Relaxed point defects in Li8BaPt4 (I4/mmm)

Each is one defect in a periodic cell, named by the atoms that it adds and removes. Nearby atoms may have rearranged, and its site needn't be the most stable one. Unless it was free, the lattice is the bulk crystal's, which may come from another functional.

One Pt vacancy (Ba4Li32Pt15), relaxed in r2SCAN:
51
Lattice="8.9476 0 -5.4341 0 -8.9476 -5.4341 -8.9476 0 -5.4341" pbc="T T T"
Li 2.145 -8.902 -13.569
Li 0.046 -6.803 -13.569
Pt -2.237 -6.711 -12.227
Pt 2.242 -6.706 -12.163
Li -3.106 -8.937 -10.864
Li 5.849 -8.944 -10.866
Li -4.52 -6.619 -10.884
Li -0.035 -5.891 -10.871
Li -2.352 -4.474 -10.86
Li 0.004 -3.099 -10.866
Li 4.512 -6.593 -10.823
Li 2.354 -4.435 -10.823
Pt -2.313 -6.704 -9.508
Pt 2.237 -6.711 -9.51
Pt 6.786 -6.718 -9.511
Pt -2.237 -2.237 -9.51
Pt 2.23 -2.161 -9.511
Li -2.154 -8.946 -8.171
Li -0.038 -6.828 -8.196
Li -1.375 -4.478 -8.154
Li 7.58 -4.484 -8.155
Li 0 -2.122 -8.159
Li -4.478 -1.375 -8.154
Li 4.464 -1.368 -8.155
Li -2.122 0 -8.159
Li 4.509 -7.53 -8.148
Ba -4.411 -4.411 -8.106
Li 1.417 -4.438 -8.148
Ba 4.524 -4.424 -8.117
Li -4.446 -7.514 -8.019
Li -7.514 -4.446 -8.019
Pt 2.232 -6.716 -6.856
Pt -2.237 -6.711 -6.793
Pt -6.711 -2.237 -6.793
Pt -2.24 -2.24 -6.789
Pt 2.237 -2.237 -6.793
Pt 6.714 -2.234 -6.796
Li -0.028 -5.907 -5.566
Li -5.907 -0.028 -5.566
Li 2.329 -4.52 -5.45
Ba -0.05 -0.05 -5.468
Ba 8.884 -0.063 -5.479
Li -2.32 -4.475 -5.414
Li 0.01 -3.106 -5.43
Li 4.474 -2.352 -5.426
Li -4.475 -2.32 -5.414
Li 3.056 -0.035 -5.437
Pt 2.244 -2.313 -4.074
Pt -2.237 -2.237 -4.076
Li 2.119 -0.038 -2.762
Li 0.001 -2.154 -2.737
